Relaxed crystal structures

CsHf12Sb4Te4 (Cmmm), relaxed in r2SCAN+rVV10:
{"group": "Cmmm", "cell": {"a": 5.342, "b": 38.524, "c": 5.341}, "sites": [["Cs", "2a", 0, 0, 0], ["Te", "4i", 0, 0.4266, 0], ["Te", "4j", 0, 0.0734, 0.5], ["Hf", "4i", 0, 0.1098, 0], ["Hf", "4j", 0, 0.3914, 0.5], ["Hf", "4i", 0, 0.3495, 0], ["Hf", "4j", 0, 0.1505, 0.5], ["Hf", "4i", 0, 0.1936, 0], ["Hf", "4j", 0, 0.3064, 0.5], ["Sb", "4i", 0, 0.2747, 0], ["Sb", "4j", 0, 0.2254, 0.5]]}

CsHf12Sb6P6Te3 (P31m), relaxed in r2SCAN+rVV10:
{"group": "P31m", "cell": {"a": 6.485, "c": 19.467}, "sites": [["Cs", "1a", 0, 0, 0.0002], ["Te", "3c", 0.3363, 0, 0.1599], ["Hf", "3c", 0.6682, 0, 0.2569], ["P", "1a", 0, 0, 0.3291], ["P", "2b", "1/3", "2/3", 0.3289], ["Hf", "3c", 0.3331, 0, 0.3995], ["Sb", "3c", 0.6666, 0, 0.5], ["Hf", "3c", 0.3346, 0, 0.5999], ["P", "1a", 0, 0, 0.6669], ["P", "2b", "1/3", "2/3", 0.6724], ["Hf", "3c", 0.6805, 0, 0.7405], ["Sb", "3c", 0.3892, 0, 0.8518]]}

Hf2B3Sb (P-3m1), relaxed in r2SCAN+rVV10:
{"group": "P-3m1", "cell": {"a": 3.171, "c": 19.013}, "sites": [["B", "2d", "1/3", "2/3", 0], ["Hf", "2c", 0, 0, 0.0912], ["B", "2d", "1/3", "2/3", 0.1816], ["B", "2d", "1/3", "2/3", 0.8177], ["Hf", "2c", 0, 0, 0.2696], ["Sb", "2d", "1/3", "2/3", 0.3983]]}

Hf2B3Sb (C2/m), no spin, relaxed in r2SCAN+rVV10:
{"group": "C2/m", "cell": {"a": 5.49, "b": 3.172, "c": 19.009, "beta": 89.56}, "sites": [["B", "4i", 0.3334, 0, 0], ["Hf", "4i", -0.0024, 0, 0.0912], ["B", "4i", 0.3286, 0, 0.1816], ["B", "4i", 0.6618, 0, 0.1823], ["Hf", "4i", -0.0071, 0, 0.2696], ["Sb", "4i", 0.3235, 0, 0.3983]]}

Nb2B3Sb (Cmcm), relaxed in r2SCAN+rVV10:
{"group": "Cmcm", "cell": {"a": 3.29, "b": 31.047, "c": 3.088}, "sites": [["Nb", "4c", 0, 0.0434, 0.25], ["Nb", "4c", 0, 0.8717, 0.25], ["B", "4c", 0, 0.4856, 0.25], ["B", "4c", 0, 0.4264, 0.25], ["B", "4c", 0, 0.6017, 0.25], ["Sb", "4c", 0, 0.6943, 0.25]]}

Mo5Sb2P4 (P-6m2), relaxed in r2SCAN:
{"group": "P-6m2", "cell": {"a": 3.239, "c": 21.495}, "sites": [["Mo", "1a", 0, 0, 0], ["Mo", "2g", 0, 0, 0.1477], ["Mo", "2g", 0, 0, 0.2946], ["P", "2h", "1/3", "2/3", 0.0741], ["P", "2h", "1/3", "2/3", 0.223], ["Sb", "2h", "1/3", "2/3", 0.3926]]}

CsMo20Sb8P16 (P-6m2), relaxed in r2SCAN+rVV10:
{"group": "P-6m2", "cell": {"a": 6.479, "c": 23.597}, "sites": [["Cs", "1d", "1/3", "2/3", 0.5], ["Mo", "1a", 0, 0, 0], ["Mo", "3j", 0.5, 0.5, 0], ["Mo", "2g", 0, 0, 0.1342], ["Mo", "6n", 0.5, 0.5, 0.1342], ["Mo", "2g", 0, 0, 0.2679], ["Mo", "6n", 0.5006, 0.4994, 0.2677], ["P", "2i", "2/3", "1/3", 0.0673], ["P", "6n", 0.1666, 0.8334, 0.0673], ["P", "2i", "2/3", "1/3", 0.2022], ["P", "6n", 0.1668, 0.8332, 0.2024], ["Sb", "2i", "2/3", "1/3", 0.3562], ["Sb", "6n", 0.1662, 0.8338, 0.355]]}

CsMo20Sb8P16 (P-6m2), relaxed in PBEsol:
{"group": "P-6m2", "cell": {"a": 6.426, "c": 23.639}, "sites": [["Cs", "1d", "1/3", "2/3", 0.5], ["Mo", "1a", 0, 0, 0], ["Mo", "3j", 0.5, 0.5, 0], ["Mo", "2g", 0, 0, 0.134], ["Mo", "6n", 0.5, 0.5, 0.1339], ["Mo", "2g", 0, 0, 0.2674], ["Mo", "6n", 0.5003, 0.4997, 0.2671], ["P", "2i", "2/3", "1/3", 0.0672], ["P", "6n", 0.1666, 0.8334, 0.0672], ["P", "2i", "2/3", "1/3", 0.2022], ["P", "6n", 0.1667, 0.8333, 0.2023], ["Sb", "2i", "2/3", "1/3", 0.3558], ["Sb", "6n", 0.1665, 0.8335, 0.355]]}

CsMo35Sb14P28 (P-6), relaxed in r2SCAN+rVV10:
{"group": "P-6", "cell": {"a": 8.556, "c": 23.562}, "sites": [["Cs", "1b", 0, 0, 0.5], ["Mo", "1a", 0, 0, 0], ["Mo", "3j", 0.2857, 0.8571, 0], ["Mo", "3j", 0.7143, 0.1429, 0], ["Mo", "2g", 0, 0, 0.1346], ["Mo", "6l", 0.2857, 0.8572, 0.1345], ["Mo", "6l", 0.7142, 0.1428, 0.1345], ["Mo", "2g", 0, 0, 0.2684], ["Mo", "6l", 0.2863, 0.8571, 0.2685], ["Mo", "6l", 0.7136, 0.1431, 0.2686], ["P", "2h", "1/3", "2/3", 0.0674], ["P", "6l", 0.1905, 0.238, 0.0675], ["P", "6l", 0.4762, 0.0952, 0.0675], ["P", "2h", "1/3", "2/3", 0.2029], ["P", "6l", 0.1908, 0.2384, 0.203], ["P", "6l", 0.4759, 0.0952, 0.203], ["Sb", "2h", "1/3", "2/3", 0.3577], ["Sb", "6l", 0.1916, 0.2396, 0.3562], ["Sb", "6l", 0.4761, 0.0955, 0.3576]]}

KMo35Sb14P28 (P-6), relaxed in r2SCAN+rVV10:
{"group": "P-6", "cell": {"a": 8.574, "c": 22.682}, "sites": [["K", "1b", 0, 0, 0.5], ["Mo", "1a", 0, 0, 0], ["Mo", "3j", 0.2857, 0.8572, 0], ["Mo", "3j", 0.7143, 0.1428, 0], ["Mo", "2g", 0, 0, 0.1398], ["Mo", "6l", 0.2857, 0.8572, 0.1397], ["Mo", "6l", 0.7142, 0.1428, 0.1398], ["Mo", "2g", 0, 0, 0.2782], ["Mo", "6l", 0.2864, 0.8569, 0.2786], ["Mo", "6l", 0.714, 0.143, 0.2786], ["P", "2h", "1/3", "2/3", 0.0696], ["P", "6l", 0.1905, 0.238, 0.0697], ["P", "6l", 0.4762, 0.0953, 0.0696], ["P", "2h", "1/3", "2/3", 0.2097], ["P", "6l", 0.1907, 0.2385, 0.2098], ["P", "6l", 0.476, 0.0952, 0.2098], ["Sb", "2i", "2/3", "1/3", 0.3705], ["Sb", "6l", 0.8083, 0.7602, 0.3688], ["Sb", "6l", 0.5241, 0.9046, 0.3704]]}

CsMo30Sb12P24 (Pmm2), relaxed in r2SCAN+rVV10:
{"group": "Pmm2", "cell": {"a": 9.707, "b": 23.53, "c": 5.607}, "sites": [["Cs", "1b", 0, 0.5, -0.0029], ["Mo", "1a", 0, 0, 0], ["Mo", "2e", 0.3332, 0, 0], ["Mo", "1c", 0.5, 0, 0.5], ["Mo", "2e", 0.1666, 0, 0.5], ["Mo", "2g", 0, 0.1347, 0.0001], ["Mo", "4i", 0.3335, 0.1346, -0.0001], ["Mo", "2h", 0.5, 0.1346, 0.4999], ["Mo", "4i", 0.1668, 0.1347, 0.5], ["Mo", "2g", 0, 0.2686, 0.0004], ["Mo", "4i", 0.3341, 0.2687, 0.0003], ["Mo", "2h", 0.5, 0.2689, 0.4996], ["Mo", "4i", 0.1674, 0.2686, 0.4996], ["P", "2g", 0, 0.0676, 0.3333], ["P", "4i", 0.3333, 0.0675, 0.3333], ["P", "2h", 0.5, 0.0674, 0.8333], ["P", "4i", 0.1666, 0.0675, 0.8333], ["P", "2g", 0, 0.2031, 0.3339], ["P", "4i", 0.3337, 0.2031, 0.3332], ["P", "2h", 0.5, 0.2031, 0.8326], ["P", "4i", 0.1669, 0.2031, 0.8337], ["Sb", "2g", 0, 0.3561, 0.3354], ["Sb", "4i", 0.3337, 0.3577, 0.3327], ["Sb", "2h", 0.5, 0.3579, 0.8334], ["Sb", "4i", 0.1681, 0.3562, 0.8327]]}

CsMo30Sb12P24 (Pm), relaxed in r2SCAN+rVV10:
{"group": "Pm", "cell": {"a": 5.607, "b": 9.707, "c": 23.627, "beta": 94.44}, "sites": [["Cs", "1a", 0.1667, 0, 0.4993], ["Mo", "1a", 0, 0, 0], ["Mo", "2c", -0.0001, 0.3333, 0], ["Mo", "1b", 0.4999, 0.5, 0], ["Mo", "2c", 0.5, 0.1666, 0], ["Mo", "1a", 0.0437, 0, 0.1345], ["Mo", "2c", 0.0439, 0.3335, 0.1344], ["Mo", "1b", 0.5439, 0.5, 0.1344], ["Mo", "2c", 0.5438, 0.1668, 0.1345], ["Mo", "1a", 0.9562, 0, 0.8655], ["Mo", "2c", 0.9562, 0.3335, 0.8655], ["Mo", "1b", 0.4561, 0.5, 0.8655], ["Mo", "2c", 0.4561, 0.1668, 0.8655], ["Mo", "1a", 0.087, 0, 0.2683], ["Mo", "2c", 0.0872, 0.3341, 0.2684], ["Mo", "1b", 0.588, 0.5, 0.2686], ["Mo", "2c", 0.5878, 0.1674, 0.2683], ["Mo", "1a", 0.9123, 0, 0.7318], ["Mo", "2c", 0.912, 0.334, 0.7315], ["Mo", "1b", 0.4126, 0.5, 0.7314], ["Mo", "2c", 0.4131, 0.1673, 0.7318], ["P", "1a", 0.6886, 0, 0.0675], ["P", "2c", 0.6887, 0.3333, 0.0674], ["P", "1b", 0.1886, 0.5, 0.0673], ["P", "2c", 0.1886, 0.1666, 0.0675], ["P", "1a", 0.6447, 0, 0.9325], ["P", "2c", 0.6447, 0.3333, 0.9326], ["P", "1b", 0.1447, 0.5, 0.9326], ["P", "2c", 0.1447, 0.1667, 0.9325], ["P", "1a", 0.7322, 0, 0.2029], ["P", "2c", 0.7329, 0.3337, 0.2029], ["P", "1b", 0.2335, 0.5, 0.2029], ["P", "2c", 0.2324, 0.1669, 0.2029], ["P", "1a", 0.6, 0, 0.7972], ["P", "2c", 0.6005, 0.3337, 0.7971], ["P", "1b", 0.1009, 0.5, 0.797], ["P", "2c", 0.1003, 0.167, 0.7971], ["Sb", "1a", 0.7805, 0, 0.3557], ["Sb", "2c", 0.7837, 0.3337, 0.3573], ["Sb", "1b", 0.2831, 0.5, 0.3575], ["Sb", "2c", 0.2833, 0.1681, 0.3558], ["Sb", "1a", 0.5526, 0, 0.6443], ["Sb", "2c", 0.5497, 0.3337, 0.6426], ["Sb", "1b", 0.0495, 0.5, 0.6425], ["Sb", "2c", 0.0505, 0.1677, 0.6442]]}

CsMo30Sb12P24 (Pm), relaxed in r2SCAN+rVV10:
{"group": "Pm", "cell": {"a": 6.474, "b": 23.557, "c": 9.706, "beta": 119.99}, "sites": [["Cs", "1b", 0.0003, 0.5, 0.0005], ["Mo", "1a", 0, 0, 0], ["Mo", "1a", -0.0001, 0, 0.3333], ["Mo", "1a", 0, 0, 0.6666], ["Mo", "1a", 0.5, 0, 0], ["Mo", "1a", 0.5, 0, 0.3333], ["Mo", "1a", 0.5, 0, 0.6667], ["Mo", "2c", 0, 0.1345, 0], ["Mo", "2c", 0, 0.1345, 0.3333], ["Mo", "2c", -0.0001, 0.1345, 0.6665], ["Mo", "2c", 0.4999, 0.1345, 0], ["Mo", "2c", 0.5001, 0.1345, 0.3334], ["Mo", "2c", 0.4999, 0.1345, 0.6665], ["Mo", "2c", -0.0001, 0.2682, -0.0001], ["Mo", "2c", -0.0005, 0.2684, 0.3336], ["Mo", "2c", -0.0003, 0.2684, 0.6661], ["Mo", "2c", 0.5003, 0.2683, 0.0003], ["Mo", "2c", 0.5012, 0.2685, 0.3338], ["Mo", "2c", 0.4995, 0.2684, 0.6661], ["P", "2c", 0.1667, 0.0674, 0.2222], ["P", "2c", 0.1667, 0.0674, 0.5555], ["P", "2c", 0.1666, 0.0674, 0.8889], ["P", "2c", 0.6666, 0.0674, 0.2222], ["P", "2c", 0.6666, 0.0674, 0.5555], ["P", "2c", 0.6667, 0.0674, 0.8889], ["P", "2c", 0.1669, 0.2029, 0.2225], ["P", "2c", 0.1667, 0.2029, 0.5555], ["P", "2c", 0.1665, 0.2028, 0.8885], ["P", "2c", 0.6666, 0.2029, 0.2223], ["P", "2c", 0.6667, 0.2029, 0.5556], ["P", "2c", 0.6663, 0.2028, 0.8885], ["Sb", "2c", 0.1676, 0.3559, 0.2235], ["Sb", "2c", 0.1661, 0.3574, 0.5551], ["Sb", "2c", 0.1673, 0.3558, 0.8883], ["Sb", "2c", 0.6668, 0.3571, 0.2223], ["Sb", "2c", 0.6672, 0.3573, 0.5558], ["Sb", "2c", 0.6651, 0.3559, 0.8882]]}
